Relaxed structures from a DFT study of Mg on Cd's site at the Cd core of the 30° Shockley partial in CdTe (F-43m)

They can include metastable forms and reference structures, such as a clean host or a free molecule. Learned potentials proposed many of the starting structures, and made any amorphous part.

The defect in the dipole's cell (Cd287MgTe288), relaxed in r2SCAN:
576
Lattice="24.8616 -22.7179 1.0841 23.4425 22.7179 -1.3517 0 0 18.5481" pbc="T T T"
Cd 33.183 11.867 -0.664
Te 30.521 10.885 -0.551
Cd 17.084 11.755 -0.553
Te 17.12 14.619 -0.551
Te 19.813 7.056 -0.49
Te 27.889 7.087 -0.455
Cd 30.544 8.061 -0.529
Te 22.477 10.844 -0.489
Cd 25.154 11.8 -0.489
Te 25.173 14.64 -0.464
Cd 19.813 15.553 -0.473
Cd 27.851 15.611 -0.506
Cd 27.963 4.256 -0.355
Cd 22.487 7.999 -0.449
Te 19.877 18.406 -0.391
Te 27.896 18.444 -0.421
Cd 22.574 19.371 -0.373
Te 30.878 -0.51 -0.13
Cd 17.449 0.372 -0.055
Cd 25.521 0.469 -0.137
Cd 33.487 0.517 -0.131
Te 20.359 -4.252 0.127
Cd 31.102 -3.351 0.108
Cd 23.017 -3.311 0.06
Te 36.618 -4.211 0.204
Te 17.769 -8.037 0.344
Cd 36.598 -7.098 0.323
Cd 15.046 -3.248 0.344
Cd 12.419 -7.078 0.613
Cd 39.327 -3.382 0.608
Te 9.741 -8.038 0.732
Te 12.402 -4.283 0.689
Cd 7.137 -3.284 0.848
Te 39.583 -0.5 0.908
Te 47.584 -0.501 0.855
Cd 44.94 0.468 0.916
Te 7.233 -0.452 0.964
Cd 4.599 0.499 1.087
Te 4.871 3.332 1.325
Cd 7.595 4.251 1.337
Cd 39.946 4.379 1.324
Te 7.654 7.105 1.441
Te 39.926 7.18 1.409
Cd 37.229 0.767 1.577
Te 13.119 3.176 1.617
Cd 10.373 7.975 1.554
Cd 34.545 8.127 1.641
Te 34.536 10.934 1.646
Cd 13.068 11.783 1.641
Te 37.24 3.523 1.661
Te 15.762 7.033 1.734
Cd 15.777 4.165 1.784
Te 31.904 7.116 1.786
Cd 18.44 7.972 1.82
Te 18.442 10.832 1.772
Te 26.504 10.864 1.828
Cd 21.123 11.773 1.827
Cd 29.174 11.833 1.772
Te 21.153 14.623 1.845
Te 29.182 14.661 1.805
Te 21.268 3.3 1.936
Cd 31.947 4.295 1.883
Te 23.86 7.078 1.876
Cd 26.527 8.029 1.861
Cd 23.838 15.58 1.858
Te 23.894 18.422 1.94
Cd 26.581 19.4 1.905
Cd 13.596 0.304 1.987
Te 29.321 3.294 1.97
Cd 23.931 4.239 1.97
Te 26.879 -0.491 2.191
Te 34.867 -0.5 2.203
Cd 21.511 0.472 2.174
Cd 29.525 0.469 2.174
Te 18.875 -0.488 2.258
Cd 24.4 -18.446 2.441
Te 24.385 -4.256 2.383
Te 32.496 -4.268 2.441
Cd 27.052 -3.325 2.374
Te 21.712 -19.422 2.513
Te 24.472 -15.609 2.527
Cd 27.161 -14.659 2.5
Te 27.177 -11.816 2.524
Cd 29.865 -10.888 2.54
Te 21.785 -8.029 2.542
Te 29.852 -8.037 2.495
Cd 24.456 -7.09 2.484
Cd 35.183 -3.371 2.486
Cd 19.01 -3.311 2.453
Cd 19.174 -14.618 2.622
Te 35.245 -11.871 2.622
Cd 21.824 -10.856 2.568
Cd 32.54 -7.131 2.55
Te 16.373 -4.288 2.627
Te 19.148 -11.801 2.665
Te 37.944 -8.057 2.656
Cd 16.424 -7.097 2.671
Cd 13.774 -10.852 2.847
Cd 40.641 -7.158 2.849
Te 13.757 -8.043 2.913
Te 40.695 -4.288 2.923
Cd 43.412 -3.37 3.013
Cd 11.125 -3.281 3.035
Cd 8.413 -7.079 3.057
Te 8.441 -4.261 3.147
Te 43.588 -0.519 3.223
Cd 40.98 0.516 3.231
Te 11.189 -0.477 3.329
Cd 8.58 0.532 3.264
Te 3.264 -0.476 3.397
Cd 0.618 0.479 3.45
Te 41.18 3.319 3.625
Te 8.949 3.342 3.663
Cd 38.572 8.114 3.74
Cd 11.719 4.173 3.865
Te 11.701 7.042 3.896
Te 35.902 7.16 3.936
Mg 35.877 4.401 3.968
Cd 14.398 7.949 4.049
Te 14.406 10.826 3.974
Cd 33.182 11.872 3.971
Te 17.213 3.279 4.146
Cd 30.544 8.062 4.106
Te 22.479 10.849 4.149
Te 30.521 10.886 4.085
Cd 17.09 11.761 4.087
Cd 25.155 11.803 4.149
Te 17.122 14.624 4.087
Cd 27.852 15.613 4.131
Te 33.331 3.342 4.2
Cd 19.88 4.22 4.244
Te 19.816 7.068 4.153
Te 27.889 7.087 4.18
Cd 22.492 8.005 4.191
Te 25.173 14.642 4.173
Cd 19.815 15.555 4.166
Te 19.877 18.407 4.247
Te 27.897 18.446 4.213
Te 25.307 3.297 4.299
Cd 27.958 4.257 4.277
Cd 22.575 19.371 4.266
Te 14.906 -0.507 4.497
Te 22.875 -0.482 4.502
Te 30.882 -0.504 4.508
Cd 25.523 0.469 4.498
Cd 33.485 0.535 4.507
Cd 17.526 0.468 4.58
Cd 28.409 -18.445 4.733
Te 28.426 -4.262 4.703
Cd 23.025 -3.312 4.697
Cd 31.103 -3.344 4.744
Te 25.709 -19.405 4.754
Cd 20.426 -18.435 4.839
Te 28.49 -15.601 4.816
Cd 31.192 -14.676 4.848
Cd 25.835 -10.873 4.841
Te 25.81 -8.033 4.806
Cd 28.488 -7.106 4.806
Te 20.371 -4.263 4.77
Te 36.618 -4.212 4.84
Te 20.471 -15.608 4.931
Cd 23.153 -14.649 4.85
Te 23.155 -11.815 4.883
Te 31.214 -11.821 4.861
Cd 33.915 -10.923 4.941
Te 33.915 -8.051 4.877
Cd 20.434 -7.087 4.865
Cd 15.029 -3.285 4.945
Cd 17.803 -10.863 4.993
Te 17.772 -8.048 4.984
Cd 36.597 -7.1 4.958
Te 15.122 -11.795 5.153
Cd 12.422 -7.087 5.25
Cd 39.327 -3.386 5.244
Te 12.397 -4.283 5.348
Te 9.739 -8.032 5.369
Cd 7.14 -3.289 5.477
Te 39.589 -0.504 5.545
Te 47.581 -0.501 5.493
Te 7.248 -0.455 5.588
Cd 44.937 0.467 5.553
Cd 4.611 0.5 5.721
Cd 12.497 0.299 5.829
Te 4.881 3.332 5.962
Cd 7.611 4.245 5.995
Cd 39.941 4.378 5.958
Te 39.928 7.179 6.041
Te 7.66 7.1 6.087
Cd 37.23 0.763 6.193
Te 13.035 3.165 6.184
Te 37.23 3.521 6.246
Cd 10.382 7.955 6.236
Cd 34.545 8.123 6.251
Te 34.536 10.932 6.276
Cd 13.064 11.787 6.28
Cd 15.745 4.071 6.441
Te 15.739 6.969 6.375
Te 31.902 7.117 6.423
Te 18.433 10.812 6.41
Cd 29.174 11.83 6.409
Te 29.178 14.658 6.442
Cd 31.94 4.297 6.499
Te 23.863 7.078 6.513
Cd 18.408 7.947 6.461
Cd 26.531 8.029 6.498
Te 26.505 10.864 6.465
Cd 21.114 11.763 6.466
Te 21.151 14.615 6.483
Cd 23.834 15.577 6.496
Cd 26.584 19.398 6.543
Te 21.275 3.299 6.578
Te 29.316 3.294 6.601
Cd 23.937 4.24 6.609
Te 23.895 18.42 6.578
Te 26.876 -0.49 6.829
Te 34.87 -0.499 6.835
Cd 21.521 0.469 6.808
Cd 29.522 0.469 6.811
Te 18.885 -0.481 6.89
Te 24.386 -4.256 7.024
Cd 27.053 -3.324 7.013
Te 21.71 -19.422 7.149
Cd 24.397 -18.445 7.077
Cd 27.158 -14.658 7.135
Te 29.852 -8.036 7.13
Cd 24.456 -7.09 7.122
Te 32.497 -4.265 7.076
Cd 35.186 -3.37 7.122
Cd 18.994 -3.308 7.072
Te 24.47 -15.609 7.163
Te 27.177 -11.815 7.159
Cd 21.825 -10.855 7.207
Cd 29.864 -10.886 7.174
Te 21.785 -8.029 7.184
Cd 32.54 -7.128 7.182
Cd 19.175 -14.618 7.259
Te 35.247 -11.884 7.271
Te 19.149 -11.802 7.305
Te 37.943 -8.055 7.293
Cd 16.423 -7.082 7.3
Te 16.36 -4.278 7.258
Cd 13.774 -10.849 7.483
Cd 40.641 -7.159 7.486
Te 13.759 -8.041 7.552
Te 40.695 -4.29 7.56
Cd 8.408 -7.08 7.698
Cd 43.411 -3.369 7.651
Cd 11.085 -3.221 7.665
Te 8.426 -4.265 7.786
Te 43.588 -0.518 7.862
Cd 8.646 0.424 7.903
Cd 40.979 0.515 7.871
Te 3.269 -0.477 8.028
Cd 0.621 0.479 8.084
Te 11.235 -0.49 8.157
Te 8.931 3.279 8.311
Te 41.176 3.318 8.258
Cd 38.591 8.12 8.374
Cd 11.704 4.03 8.524
Te 11.709 6.947 8.549
Cd 35.855 4.42 8.6
Te 35.904 7.214 8.57
Te 14.401 10.815 8.606
Cd 33.183 11.865 8.604
Cd 14.379 7.937 8.672
Cd 30.544 8.061 8.744
Te 30.521 10.885 8.722
Cd 17.084 11.754 8.721
Te 17.12 14.619 8.723
Te 17.201 3.227 8.791
Te 33.286 3.32 8.83
Te 19.813 7.056 8.784
Te 27.889 7.087 8.818
Cd 22.487 7.998 8.825
Te 22.477 10.844 8.785
Cd 25.154 11.8 8.785
Te 25.172 14.64 8.81
Cd 19.813 15.553 8.801
Cd 27.851 15.611 8.768
Te 25.309 3.297 8.938
Cd 19.853 4.204 8.873
Cd 27.961 4.256 8.913
Te 19.877 18.406 8.883
Te 27.896 18.444 8.853
Cd 22.574 19.371 8.902
Te 14.865 -0.558 8.962
Te 22.871 -0.48 9.144
Te 30.878 -0.51 9.144
Cd 25.52 0.468 9.136
Cd 33.487 0.517 9.144
Cd 17.449 0.372 9.219
Te 28.425 -4.265 9.34
Cd 23.017 -3.311 9.334
Te 25.709 -19.405 9.389
Cd 28.409 -18.447 9.365
Te 25.81 -8.035 9.443
Cd 28.489 -7.11 9.444
Te 20.359 -4.252 9.401
Cd 31.103 -3.351 9.382
Cd 20.423 -18.436 9.475
Te 28.485 -15.602 9.451
Cd 23.154 -14.651 9.488
Cd 31.183 -14.671 9.481
Te 23.156 -11.817 9.52
Te 31.211 -11.817 9.497
Cd 25.836 -10.875 9.479
Te 33.913 -8.04 9.512
Cd 20.43 -7.076 9.502
Te 36.619 -4.211 9.477
Te 20.471 -15.609 9.568
Cd 17.804 -10.853 9.629
Cd 33.909 -10.907 9.571
Te 17.768 -8.037 9.618
Cd 36.598 -7.099 9.597
Cd 15.046 -3.249 9.618
Te 15.125 -11.788 9.789
Cd 12.419 -7.078 9.887
Cd 39.329 -3.387 9.881
Te 9.741 -8.039 10.003
Te 12.402 -4.283 9.963
Cd 7.137 -3.284 10.122
Te 47.584 -0.501 10.129
Te 7.233 -0.452 10.238
Te 39.591 -0.508 10.183
Cd 44.94 0.467 10.19
Cd 4.598 0.498 10.361
Te 4.87 3.332 10.599
Cd 7.595 4.25 10.611
Cd 39.95 4.379 10.597
Te 7.654 7.104 10.715
Te 39.93 7.179 10.68
Cd 37.232 0.757 10.84
Cd 10.372 7.975 10.828
Te 13.119 3.175 10.891
Te 37.249 3.512 10.906
Cd 34.539 8.131 10.9
Te 34.535 10.939 10.917
Cd 13.068 11.782 10.915
Te 15.762 7.033 11.008
Te 18.442 10.832 11.047
Cd 29.174 11.833 11.046
Cd 15.777 4.164 11.058
Cd 31.937 4.296 11.143
Te 23.86 7.078 11.15
Te 31.902 7.115 11.06
Cd 18.44 7.972 11.095
Cd 26.527 8.029 11.135
Te 26.505 10.864 11.102
Cd 21.123 11.773 11.102
Te 21.153 14.623 11.12
Te 29.182 14.661 11.079
Cd 23.837 15.58 11.132
Te 21.268 3.3 11.21
Te 29.313 3.292 11.241
Cd 23.932 4.239 11.243
Te 23.894 18.422 11.214
Cd 26.581 19.4 11.179
Cd 13.596 0.304 11.261
Cd 21.511 0.472 11.448
Cd 29.523 0.467 11.447
Te 18.875 -0.487 11.532
Te 26.877 -0.492 11.465
Te 34.87 -0.504 11.475
Cd 27.051 -3.326 11.648
Cd 24.397 -18.446 11.714
Te 24.384 -4.257 11.657
Te 32.496 -4.269 11.715
Cd 19.01 -3.31 11.726
Te 21.709 -19.422 11.785
Te 24.471 -15.61 11.801
Cd 27.16 -14.66 11.774
Te 27.177 -11.817 11.798
Cd 21.825 -10.855 11.842
Cd 29.865 -10.889 11.814
Te 21.785 -8.029 11.816
Te 29.852 -8.038 11.769
Cd 24.456 -7.091 11.758
Cd 32.539 -7.133 11.824
Cd 35.184 -3.375 11.76
Cd 19.176 -14.617 11.895
Te 35.245 -11.872 11.896
Te 19.148 -11.8 11.939
Te 37.944 -8.058 11.929
Cd 16.423 -7.096 11.945
Te 16.373 -4.288 11.901
Cd 13.775 -10.851 12.121
Cd 40.641 -7.161 12.123
Te 13.757 -8.043 12.187
Te 40.696 -4.292 12.198
Cd 8.414 -7.08 12.33
Cd 43.412 -3.37 12.288
Cd 11.125 -3.281 12.308
Te 8.442 -4.262 12.421
Te 43.59 -0.519 12.498
Cd 8.58 0.531 12.538
Cd 40.981 0.514 12.508
Te 11.189 -0.478 12.603
Te 3.264 -0.476 12.672
Cd 0.617 0.479 12.724
Te 8.949 3.341 12.937
Te 41.181 3.317 12.899
Cd 38.591 8.12 13.012
Cd 11.72 4.173 13.139
Cd 35.857 4.418 13.243
Te 11.701 7.042 13.17
Te 35.905 7.212 13.21
Te 14.406 10.826 13.248
Cd 33.182 11.872 13.245
Cd 14.397 7.949 13.323
Te 17.214 3.279 13.42
Te 19.817 7.068 13.427
Cd 30.543 8.062 13.381
Te 22.479 10.849 13.423
Te 30.521 10.886 13.359
Cd 17.089 11.76 13.362
Cd 25.156 11.803 13.423
Te 17.122 14.624 13.362
Te 25.174 14.642 13.447
Cd 19.815 15.555 13.44
Cd 27.852 15.613 13.405
Te 33.287 3.319 13.469
Cd 19.882 4.22 13.519
Te 27.889 7.087 13.455
Cd 22.492 8.005 13.465
Te 19.877 18.407 13.521
Te 27.897 18.445 13.487
Cd 22.575 19.371 13.54
Te 25.307 3.297 13.574
Cd 27.957 4.256 13.551
Te 14.906 -0.507 13.771
Te 22.875 -0.482 13.776
Te 30.877 -0.51 13.781
Cd 25.523 0.469 13.772
Cd 33.486 0.515 13.781
Cd 17.526 0.469 13.854
Te 25.707 -19.405 14.028
Cd 28.408 -18.446 14.007
Te 20.371 -4.261 14.044
Te 28.423 -4.265 13.977
Cd 23.025 -3.311 13.972
Cd 31.1 -3.349 14.018
Cd 20.426 -18.435 14.113
Te 28.489 -15.601 14.09
Cd 31.191 -14.677 14.122
Cd 23.154 -14.649 14.125
Te 31.213 -11.822 14.136
Cd 25.835 -10.874 14.116
Te 25.808 -8.035 14.08
Cd 20.435 -7.085 14.139
Cd 28.486 -7.109 14.08
Te 36.619 -4.214 14.114
Te 20.471 -15.608 14.205
Te 23.154 -11.816 14.157
Cd 33.915 -10.925 14.215
Te 33.915 -8.052 14.151
Cd 36.597 -7.102 14.232
Cd 15.029 -3.284 14.219
Cd 17.806 -10.859 14.267
Te 17.773 -8.044 14.258
Te 15.125 -11.789 14.427
Cd 12.422 -7.087 14.523
Cd 39.328 -3.388 14.517
Te 9.74 -8.032 14.643
Te 12.397 -4.283 14.622
Cd 7.141 -3.29 14.751
Te 39.59 -0.507 14.819
Te 47.581 -0.501 14.767
Cd 44.938 0.468 14.828
Te 7.249 -0.456 14.862
Cd 4.612 0.499 14.995
Cd 12.497 0.299 15.102
Te 4.881 3.331 15.235
Cd 39.952 4.379 15.235
Cd 7.611 4.245 15.268
Te 39.931 7.179 15.317
Te 7.66 7.1 15.36
Cd 37.233 0.759 15.482
Te 13.035 3.165 15.458
Cd 10.382 7.955 15.51
Cd 34.539 8.131 15.538
Te 37.25 3.513 15.553
Te 15.739 6.969 15.649
Te 34.535 10.94 15.553
Cd 13.064 11.787 15.554
Cd 15.745 4.071 15.715
Te 31.902 7.116 15.697
Cd 18.408 7.947 15.735
Te 18.433 10.812 15.684
Te 26.505 10.863 15.739
Cd 21.114 11.763 15.74
Cd 29.174 11.83 15.683
Te 29.179 14.658 15.716
Cd 31.937 4.296 15.781
Te 23.864 7.078 15.787
Cd 26.531 8.029 15.773
Te 21.151 14.615 15.757
Cd 23.835 15.577 15.77
Cd 26.584 19.397 15.816
Te 21.277 3.299 15.853
Te 29.312 3.293 15.878
Cd 23.939 4.24 15.884
Te 23.895 18.42 15.851
Te 26.875 -0.491 16.103
Te 34.87 -0.505 16.111
Cd 21.521 0.469 16.082
Cd 29.521 0.468 16.085
Te 18.885 -0.48 16.164
Te 24.385 -4.256 16.298
Cd 18.995 -3.308 16.346
Cd 27.052 -3.325 16.287
Te 21.709 -19.422 16.425
Cd 24.396 -18.446 16.352
Te 24.47 -15.609 16.437
Cd 27.158 -14.659 16.41
Te 27.176 -11.816 16.434
Cd 29.864 -10.888 16.449
Te 29.852 -8.037 16.404
Cd 24.456 -7.09 16.397
Te 32.495 -4.268 16.35
Cd 35.185 -3.375 16.397
Cd 19.178 -14.617 16.534
Te 35.247 -11.884 16.545
Cd 21.826 -10.855 16.481
Te 21.785 -8.028 16.458
Cd 32.539 -7.13 16.456
Te 16.36 -4.276 16.532
Te 19.149 -11.801 16.579
Te 37.943 -8.055 16.567
Cd 16.424 -7.081 16.574
Cd 13.775 -10.848 16.757
Te 13.759 -8.04 16.826
Cd 40.641 -7.158 16.761
Te 40.694 -4.288 16.837
Cd 43.41 -3.369 16.925
Cd 11.086 -3.221 16.939
Cd 8.409 -7.081 16.973
Te 8.426 -4.266 17.061
Te 43.588 -0.518 17.136
Cd 40.979 0.515 17.144
Cd 8.646 0.424 17.177
Te 3.269 -0.478 17.302
Te 11.235 -0.49 17.431
Cd 0.622 0.479 17.358
Te 41.179 3.318 17.539
Te 8.931 3.279 17.585
Cd 38.592 8.121 17.649
Cd 11.704 4.03 17.797
Te 11.709 6.948 17.823
Te 35.904 7.216 17.849
Cd 35.856 4.423 17.884
Cd 14.379 7.938 17.946
Te 14.401 10.815 17.88
Te 17.201 3.227 18.065
Te 33.287 3.321 18.108
Cd 19.853 4.204 18.147
Te 14.865 -0.558 18.236
Te 25.311 3.298 18.214
Te 22.872 -0.48 18.418
Cd 28.409 -18.447 18.638
Te 28.425 -4.265 18.615
Te 25.709 -19.405 18.663
Te 28.486 -15.602 18.725
Te 25.81 -8.035 18.717
Cd 28.489 -7.11 18.718
Cd 20.426 -18.436 18.753
Te 20.471 -15.609 18.844
Cd 23.154 -14.65 18.763
Cd 31.183 -14.671 18.755
Te 23.156 -11.817 18.795
Te 31.211 -11.817 18.771
Cd 25.836 -10.874 18.753
Cd 33.909 -10.907 18.846
Te 33.913 -8.04 18.786
Cd 20.431 -7.075 18.777
Cd 17.804 -10.852 18.903
Te 15.125 -11.787 19.063
